Relaxed point defects in NiTeTiO6 (P42nm)

Each is one defect in a periodic cell, named by the atoms that it adds and removes. Nearby atoms may have rearranged, and its site needn't be the most stable one. Unless it was free, the lattice is the bulk crystal's, which may come from another functional.

One O vacancy (Ni12O71Te12Ti12), relaxed in r2SCAN+U:
107
Lattice="4.6351 0 9.0044 4.6351 -9.2702 0 13.9053 -9.2702 -9.0044" pbc="T T T"
Ti 16.197 -16.239 -7.514
O 17.658 -17.604 -7.419
O 14.841 -10.174 -7.407
O 17.165 -15.286 -6.064
O 15.265 -12.519 -6.073
O 12.546 -10.607 -6.065
O 10.641 -7.906 -6.068
Te 13.91 -13.894 -6.023
Te 13.931 -9.242 -6.009
Ni 16.221 -16.213 -4.524
O 14.766 -14.761 -4.532
O 13.03 -13.032 -4.541
O 17.677 -13.034 -4.547
Ni 11.551 -11.62 -4.541
Ni 16.236 -11.585 -4.525
O 10.137 -10.144 -4.531
O 14.792 -10.1 -4.496
O 13.077 -8.379 -4.495
Ti 13.904 -13.903 -2.964
Ti 13.706 -9.459 -2.967
Ti 9.26 -9.277 -2.954
O 17.127 -15.285 -2.939
Ti 18.553 -13.877 -2.932
O 10.647 -12.526 -2.936
O 15.277 -12.467 -2.925
O 12.437 -10.733 -2.926
O 17.155 -10.673 -2.94
O 10.697 -7.889 -2.921
O 7.878 -6.028 -2.939
Te 20.734 -16.348 -1.582
O 19.447 -14.78 -1.586
O 12.929 -12.96 -1.584
O 17.569 -12.93 -1.569
O 10.212 -10.243 -1.576
O 14.885 -10.129 -1.629
O 8.334 -8.31 -1.582
O 13.032 -8.285 -1.629
O 5.58 -5.6 -1.588
O 10.222 -5.578 -1.59
O 3.677 -3.701 -1.583
Te 11.495 -11.677 -1.473
Te 16.227 -11.56 -1.527
Te 6.96 -6.943 -1.529
Te 11.6 -6.936 -1.528
O 12.414 -10.754 -0.059
O 10.751 -7.833 -0.053
O 17.098 -15.354 -0.039
Ni 13.912 -13.885 -0.034
Ni 18.528 -13.877 -0.02
O 15.336 -12.401 -0.048
O 19.99 -12.44 -0.025
O 7.839 -10.728 -0.028
O 17.089 -10.693 -0.035
Ni 4.667 -9.275 -0.01
Ni 9.28 -9.269 -0.019
Ni 13.88 -9.288 -0.006
O 6.111 -7.823 -0.04
O 7.827 -6.074 -0.045
Ni 4.574 -4.704 -0.032
O 6.029 -3.241 0.012
O 15.3 -7.88 0.108
Ti 16.244 -11.551 1.54
Ti 6.952 -6.951 1.516
Ti 11.59 -6.95 1.541
O 10.203 -5.534 1.55
Ti 2.336 -2.33 1.547
O 19.462 -14.798 1.572
O 13.002 -12.97 1.559
O 17.623 -12.965 1.577
Ti 11.579 -11.585 1.576
O 10.191 -10.178 1.581
O 14.805 -10.202 1.584
O 8.355 -8.351 1.573
O 12.962 -8.374 1.586
O 5.524 -5.588 1.57
O 3.696 -3.754 1.572
O 15.288 -12.528 2.901
O 12.539 -10.639 2.927
O 10.623 -7.882 2.915
O 7.92 -5.977 2.874
O 12.549 -5.999 2.906
O 5.996 -3.294 2.908
O 3.276 -1.368 2.92
Te 9.267 -9.262 2.997
Te 13.913 -9.262 2.994
O 6.038 -7.887 2.952
Te 4.615 -4.668 2.996
Te 9.29 -4.615 2.965
Ni 7.037 -6.871 4.414
O 10.149 -5.495 4.439
O 8.408 -3.76 4.442
Ni 11.585 -11.585 4.473
O 10.147 -10.129 4.454
O 8.389 -8.387 4.483
O 13.041 -8.402 4.477
Ni 11.597 -6.944 4.466
O 5.518 -5.521 4.486
O 7.883 -6.024 6.017
Ti 9.206 -4.703 6.022
O 12.515 -10.672 6.076
Ti 9.301 -9.262 6.078
O 10.708 -7.871 6.057
O 6.036 -3.206 6.067
O 8.403 -8.36 7.419
O 5.618 -0.955 7.441
Te 6.968 -2.325 7.493
O 7.744 -6.164 8.874
